Relaxed structures from a DFT study of the reaction CH3* + H* → CH4(g) (recombinative desorption) at two neighbouring top atoms (Ga-CH3 and Ga-H) on otherwise H-covered GaN(0001), with one Sc atom in the nearest like top site that isn't bonded to the site

They can include metastable forms and reference structures, such as a clean host or a free molecule. Learned potentials proposed many of the starting structures, and made any amorphous part.

A slab (B3CF9Ga47H20N48Sc), relaxed in r2SCAN+rVV10 with the first 45 atoms held:
129
Lattice="11.0051 0 0 -5.5026 9.5307 0 0 0 27.5" pbc="T T F"
F 3.091 1.156 6
F 8.459 2.099 6
F -0.544 3.099 6
F -2.412 4.332 6
F 2.956 5.276 6
F 4.958 6.276 6
F 3.091 7.509 6
F -2.546 8.453 6
F -0.544 9.453 6
B 3.668 0 6.457
B -1.834 3.177 6.457
B 3.668 6.354 6.457
H 9.171 0 6.987
H 0.917 1.588 6.987
H 6.42 1.588 6.987
H 3.668 3.177 6.987
H 0.917 4.765 6.987
H 6.42 4.765 6.987
H -1.834 6.354 6.987
H -4.585 7.942 6.987
H 0.917 7.942 6.987
N 3.668 0 7.997
N 9.171 0 7.997
N 0.917 1.588 7.997
N 6.42 1.588 7.997
N -1.834 3.177 7.997
N 3.668 3.177 7.997
N 0.917 4.765 7.997
N 6.42 4.765 7.997
N -1.834 6.354 7.997
N 3.668 6.354 7.997
N -4.585 7.942 7.997
N 0.917 7.942 7.997
Ga 1.834 0 8.635
Ga 7.337 0 8.635
Ga -0.917 1.588 8.635
Ga 4.586 1.588 8.635
Ga 1.834 3.177 8.635
Ga 7.337 3.177 8.635
Ga -0.917 4.765 8.635
Ga 4.585 4.765 8.635
Ga -3.668 6.354 8.635
Ga 1.834 6.354 8.635
Ga -0.917 7.942 8.635
Ga 4.585 7.942 8.635
N 1.829 0.001 10.581
N 7.338 0.001 10.565
N -0.912 1.585 10.573
N 4.586 1.592 10.581
N 1.834 3.179 10.569
N 7.332 3.179 10.574
N -0.911 4.77 10.574
N 4.586 4.762 10.583
N -3.667 6.353 10.565
N 1.829 6.351 10.583
N -0.916 7.936 10.583
N 4.586 7.945 10.581
Ga 3.667 -0.001 11.222
Ga 9.174 0.006 11.225
Ga 0.915 1.594 11.23
Ga 6.422 1.592 11.221
Ga -1.831 3.178 11.216
Ga 3.665 3.176 11.229
Ga 0.912 4.763 11.239
Ga 6.421 4.765 11.226
Ga -1.833 6.344 11.23
Ga 3.666 6.354 11.226
Ga -4.584 7.939 11.222
Ga 0.919 7.943 11.22
N 9.172 0.01 13.16
N 0.915 1.603 13.165
N 6.428 1.591 13.155
N -1.83 3.179 13.155
N 3.664 3.172 13.172
N 0.912 4.757 13.179
N 6.424 4.771 13.161
N -1.839 6.335 13.166
N 3.663 6.355 13.197
N 0.921 7.949 13.159
N 6.422 7.934 13.159
N -1.837 9.528 13.192
Ga 1.793 0.006 13.791
Ga 7.344 0.007 13.823
Ga -0.918 1.601 13.834
Ga 4.609 1.607 13.796
Ga 7.349 3.184 13.808
Ga 4.603 4.741 13.799
Ga -3.665 6.351 13.846
Ga 1.797 6.352 13.805
Ga -0.908 7.903 13.784
Ga 4.598 7.974 13.796
Ga 1.833 3.177 13.864
Ga -0.922 4.751 13.858
N 7.351 0.007 15.739
N -0.906 1.588 15.749
N 7.336 3.199 15.721
N -0.909 7.909 15.741
N 4.594 1.583 15.774
N 1.841 3.181 15.786
N -0.912 4.759 15.786
N 4.587 4.75 15.765
N -3.666 6.36 15.764
N 1.801 6.369 15.782
N 4.603 7.962 15.764
N -3.705 9.525 15.753
Ga 3.662 6.362 16.031
Ga -1.856 9.505 15.999
Ga 9.193 0.021 16.473
Ga 0.904 1.605 16.504
Ga -1.817 3.172 16.465
Ga 3.639 3.178 16.519
Ga 0.905 4.746 16.526
Ga 6.441 4.791 16.471
Ga -1.844 6.327 16.513
Ga -4.569 7.919 16.518
Ga 0.914 7.974 16.476
Sc 6.486 1.619 16.624
H 9.061 0.045 18.03
H 8.975 3.033 18.013
H 6.416 4.666 18.026
H 0.852 8.16 18.032
H 0.909 1.55 18.055
H 0.966 4.791 18.078
H -1.828 6.402 18.062
H 6.405 7.946 18.067
C 3.881 3.001 18.472
H 4.881 2.643 18.758
H 3.152 2.296 18.877
H 3.755 3.951 18.992

A slab (B3F9Ga47H16N48Sc), relaxed in r2SCAN+rVV10 with the first 45 atoms held:
124
Lattice="11.0051 0 0 -5.5026 9.5307 0 0 0 27.5" pbc="T T F"
F 3.091 1.156 6
F 8.459 2.099 6
F -0.544 3.099 6
F -2.412 4.332 6
F 2.956 5.276 6
F 4.958 6.276 6
F 3.091 7.509 6
F -2.546 8.453 6
F -0.544 9.453 6
B 3.668 0 6.457
B -1.834 3.177 6.457
B 3.668 6.354 6.457
H 9.171 0 6.987
H 0.917 1.588 6.987
H 6.42 1.588 6.987
H 3.668 3.177 6.987
H 0.917 4.765 6.987
H 6.42 4.765 6.987
H -1.834 6.354 6.987
H -4.585 7.942 6.987
H 0.917 7.942 6.987
N 3.668 0 7.997
N 9.171 0 7.997
N 0.917 1.588 7.997
N 6.42 1.588 7.997
N -1.834 3.177 7.997
N 3.668 3.177 7.997
N 0.917 4.765 7.997
N 6.42 4.765 7.997
N -1.834 6.354 7.997
N 3.668 6.354 7.997
N -4.585 7.942 7.997
N 0.917 7.942 7.997
Ga 1.834 0 8.635
Ga 7.337 0 8.635
Ga -0.917 1.588 8.635
Ga 4.586 1.588 8.635
Ga 1.834 3.177 8.635
Ga 7.337 3.177 8.635
Ga -0.917 4.765 8.635
Ga 4.585 4.765 8.635
Ga -3.668 6.354 8.635
Ga 1.834 6.354 8.635
Ga -0.917 7.942 8.635
Ga 4.585 7.942 8.635
N 7.337 0.001 10.567
N 4.59 1.593 10.586
N 10.088 1.585 10.578
N 1.834 3.176 10.567
N 7.335 3.177 10.582
N -0.92 4.77 10.577
N 4.59 4.762 10.585
N -3.668 6.353 10.567
N 1.831 6.357 10.578
N -0.915 7.936 10.576
N 4.587 7.947 10.578
N -3.675 9.528 10.575
Ga 9.171 0.002 11.23
Ga 0.914 1.583 11.225
Ga 6.429 1.589 11.232
Ga -1.831 3.176 11.233
Ga 3.665 3.178 11.224
Ga 0.912 4.769 11.214
Ga 6.428 4.765 11.229
Ga -1.836 6.355 11.23
Ga 3.668 6.359 11.22
Ga 0.915 7.946 11.227
Ga 6.419 7.94 11.228
Ga -1.839 9.524 11.215
N 0.907 4.771 13.143
N 0.915 1.585 13.155
N 6.439 1.585 13.177
N -1.827 3.179 13.194
N 3.658 3.178 13.177
N 6.434 4.769 13.172
N -1.843 6.361 13.167
N 3.668 6.357 13.19
N 0.915 7.947 13.162
N 6.42 7.934 13.158
N -1.842 9.52 13.171
N 3.665 9.529 13.162
Ga 4.6 1.577 13.748
Ga 1.801 -0.001 13.837
Ga -0.898 1.559 13.842
Ga 1.785 3.178 13.824
Ga 7.331 3.182 13.839
Ga -0.909 4.796 13.81
Ga 4.611 4.76 13.77
Ga 1.8 6.353 13.8
Ga -0.908 7.926 13.82
Ga 4.604 7.973 13.809
Ga -3.666 6.365 13.863
Ga 1.845 9.515 13.865
N 4.546 1.587 15.724
N 1.79 3.217 15.745
N 10.098 1.555 15.781
N 7.36 3.233 15.807
N -0.889 4.808 15.767
N 4.61 4.754 15.788
N 1.813 6.348 15.752
N -3.666 6.361 15.772
N -0.901 7.931 15.78
N 4.606 7.953 15.769
N -3.708 9.504 15.769
N 1.848 9.47 15.769
Ga 3.657 6.371 16.042
Ga -1.773 3.179 16.067
Ga 3.6 3.169 16.098
Ga -1.886 9.508 16.11
Ga 0.924 4.763 16.536
Ga 6.468 4.82 16.547
Ga -1.854 6.36 16.528
Ga -4.569 7.932 16.538
Ga 0.932 7.927 16.529
Ga 3.673 9.529 16.515
Sc 6.413 1.555 16.654
Ga 0.961 1.594 16.904
H 9.08 0.007 18.066
H 0.951 4.848 18.078
H 6.371 4.773 18.092
H -1.838 6.346 18.075
H 0.924 7.886 18.075
H 6.381 7.876 18.082
H 5.694 1.5 18.376

A slab (B3F9Ga47H16N48Sc), relaxed in r2SCAN+rVV10 with the first 45 atoms held:
124
Lattice="11.0051 0 0 -5.5026 9.5307 0 0 0 27.5" pbc="T T F"
F 3.091 1.156 6
F 8.459 2.099 6
F -0.544 3.099 6
F -2.412 4.332 6
F 2.956 5.276 6
F 4.958 6.276 6
F 3.091 7.509 6
F -2.546 8.453 6
F -0.544 9.453 6
B 3.668 0 6.457
B -1.834 3.177 6.457
B 3.668 6.354 6.457
H 9.171 0 6.987
H 0.917 1.588 6.987
H 6.42 1.588 6.987
H 3.668 3.177 6.987
H 0.917 4.765 6.987
H 6.42 4.765 6.987
H -1.834 6.354 6.987
H -4.585 7.942 6.987
H 0.917 7.942 6.987
N 3.668 0 7.997
N 9.171 0 7.997
N 0.917 1.588 7.997
N 6.42 1.588 7.997
N -1.834 3.177 7.997
N 3.668 3.177 7.997
N 0.917 4.765 7.997
N 6.42 4.765 7.997
N -1.834 6.354 7.997
N 3.668 6.354 7.997
N -4.585 7.942 7.997
N 0.917 7.942 7.997
Ga 1.834 0 8.635
Ga 7.337 0 8.635
Ga -0.917 1.588 8.635
Ga 4.586 1.588 8.635
Ga 1.834 3.177 8.635
Ga 7.337 3.177 8.635
Ga -0.917 4.765 8.635
Ga 4.585 4.765 8.635
Ga -3.668 6.354 8.635
Ga 1.834 6.354 8.635
Ga -0.917 7.942 8.635
Ga 4.585 7.942 8.635
N 7.34 0.004 10.571
N 4.593 1.59 10.581
N 10.087 1.584 10.578
N 1.833 3.179 10.564
N 7.333 3.177 10.587
N -0.925 4.769 10.575
N 4.591 4.764 10.579
N 7.333 6.35 10.568
N 1.836 6.363 10.575
N -0.913 7.935 10.577
N 4.584 7.947 10.583
N -3.673 9.526 10.576
Ga 9.173 0.002 11.24
Ga 0.914 1.584 11.214
Ga 6.426 1.589 11.241
Ga -1.832 3.173 11.233
Ga 3.673 3.178 11.214
Ga 0.91 4.778 11.199
Ga 6.419 4.763 11.241
Ga -1.84 6.356 11.227
Ga 3.672 6.351 11.231
Ga 0.919 7.948 11.228
Ga 6.417 7.937 11.226
Ga -1.834 9.526 11.216
N 0.921 1.588 13.146
N 3.663 3.174 13.148
N 0.903 4.793 13.118
N 9.177 0.004 13.183
N 6.431 1.586 13.187
N -1.822 3.169 13.204
N 6.416 4.764 13.186
N 3.674 6.341 13.202
N -1.851 6.36 13.163
N 6.417 7.93 13.159
N 0.92 7.956 13.165
N -1.836 9.522 13.174
Ga -0.879 1.563 13.844
Ga 4.585 1.599 13.787
Ga 1.813 3.204 13.767
Ga 7.327 3.183 13.835
Ga 4.59 4.721 13.836
Ga -0.906 4.799 13.797
Ga 1.806 6.359 13.797
Ga -0.906 7.922 13.811
Ga 4.601 7.957 13.818
Ga -3.695 9.526 13.795
Ga 7.33 6.356 13.864
Ga 1.847 9.524 13.875
N 4.527 1.584 15.74
N 1.766 3.259 15.65
N -0.903 4.818 15.75
N 1.814 6.359 15.75
N -3.707 9.506 15.747
N -0.841 1.568 15.838
N 7.375 3.234 15.797
N 4.567 4.685 15.841
N 7.325 6.361 15.775
N -0.902 7.918 15.772
N 4.604 7.931 15.778
N 1.881 9.483 15.784
Ga -1.773 3.19 16.062
Ga 3.662 6.328 16.06
Ga -1.867 9.501 16.081
Ga 3.499 3.08 16.486
Ga 0.912 4.781 16.497
Ga -1.867 6.355 16.525
Ga 0.938 7.936 16.528
Ga 6.426 7.921 16.534
Ga 3.691 9.508 16.541
Sc 6.408 1.575 16.637
Ga 1.078 1.653 16.571
Ga 6.436 4.806 16.551
H 0.906 4.805 18.042
H 6.414 4.781 18.099
H -1.842 6.344 18.072
H 0.909 7.893 18.073
H -4.588 7.96 18.081
H 3.683 9.515 18.092
H 6.118 1.527 18.463

A slab (B3F9Ga47H16N48Sc), relaxed in r2SCAN+rVV10 with the first 45 atoms held:
124
Lattice="11.0051 0 0 -5.5026 9.5307 0 0 0 27.5" pbc="T T F"
F 3.091 1.156 6
F 8.459 2.099 6
F -0.544 3.099 6
F -2.412 4.332 6
F 2.956 5.276 6
F 4.958 6.276 6
F 3.091 7.509 6
F -2.546 8.453 6
F -0.544 9.453 6
B 3.668 0 6.457
B -1.834 3.177 6.457
B 3.668 6.354 6.457
H 9.171 0 6.987
H 0.917 1.588 6.987
H 6.42 1.588 6.987
H 3.668 3.177 6.987
H 0.917 4.765 6.987
H 6.42 4.765 6.987
H -1.834 6.354 6.987
H -4.585 7.942 6.987
H 0.917 7.942 6.987
N 3.668 0 7.997
N 9.171 0 7.997
N 0.917 1.588 7.997
N 6.42 1.588 7.997
N -1.834 3.177 7.997
N 3.668 3.177 7.997
N 0.917 4.765 7.997
N 6.42 4.765 7.997
N -1.834 6.354 7.997
N 3.668 6.354 7.997
N -4.585 7.942 7.997
N 0.917 7.942 7.997
Ga 1.834 0 8.635
Ga 7.337 0 8.635
Ga -0.917 1.588 8.635
Ga 4.586 1.588 8.635
Ga 1.834 3.177 8.635
Ga 7.337 3.177 8.635
Ga -0.917 4.765 8.635
Ga 4.585 4.765 8.635
Ga -3.668 6.354 8.635
Ga 1.834 6.354 8.635
Ga -0.917 7.942 8.635
Ga 4.585 7.942 8.635
N 7.336 0.002 10.569
N 4.591 1.591 10.582
N 10.089 1.585 10.58
N 1.834 3.177 10.564
N 7.333 3.175 10.583
N -0.918 4.769 10.578
N 4.59 4.763 10.58
N 1.831 6.357 10.578
N 7.336 6.353 10.566
N -0.914 7.937 10.578
N 4.586 7.947 10.579
N -3.674 9.529 10.578
Ga 9.169 0 11.23
Ga 0.917 1.588 11.222
Ga 6.423 1.588 11.24
Ga -1.834 3.177 11.227
Ga 3.669 3.178 11.221
Ga 0.916 4.768 11.216
Ga 6.422 4.765 11.23
Ga -1.837 6.355 11.226
Ga 3.669 6.354 11.224
Ga 0.918 7.945 11.228
Ga 6.418 7.939 11.224
Ga -1.834 9.528 11.219
N 0.917 4.768 13.146
N 9.166 0 13.168
N 0.921 1.592 13.158
N 6.427 1.585 13.186
N -1.829 3.178 13.193
N 3.661 3.178 13.156
N 6.425 4.769 13.168
N -1.843 6.357 13.162
N 3.669 6.352 13.189
N 0.919 7.949 13.163
N 6.419 7.933 13.159
N -1.839 9.524 13.179
Ga -0.9 1.565 13.809
Ga 4.584 1.605 13.798
Ga 1.828 3.186 13.83
Ga 7.321 3.185 13.827
Ga 4.6 4.739 13.807
Ga -0.9 4.796 13.801
Ga 1.808 6.353 13.801
Ga -0.905 7.921 13.809
Ga 4.599 7.963 13.809
Ga -3.698 9.526 13.798
Ga -3.669 6.356 13.857
Ga 1.839 9.52 13.871
N 4.522 1.593 15.748
N 1.806 3.205 15.74
N -0.9 1.566 15.777
N 7.361 3.24 15.789
N 4.603 4.739 15.774
N -0.889 4.81 15.756
N 1.815 6.341 15.755
N -3.665 6.371 15.767
N -0.904 7.919 15.769
N 4.603 7.949 15.769
N -3.711 9.512 15.76
N 1.861 9.476 15.779
Ga -1.793 3.199 16.048
Ga 3.667 6.345 16.045
Ga -1.863 9.507 16.064
Ga 0.957 1.615 16.529
Ga 3.598 3.169 16.53
Ga 0.926 4.758 16.526
Ga 6.439 4.822 16.531
Ga -1.858 6.356 16.525
Ga 0.934 7.926 16.53
Ga 6.425 7.919 16.533
Ga 3.668 9.511 16.526
Sc 6.398 1.573 16.644
H 9.188 0.012 18.075
H 0.906 4.788 18.072
H 6.399 4.785 18.079
H -1.837 6.342 18.071
H 0.911 7.863 18.073
H 6.409 7.943 18.08
H 6.152 1.424 18.468
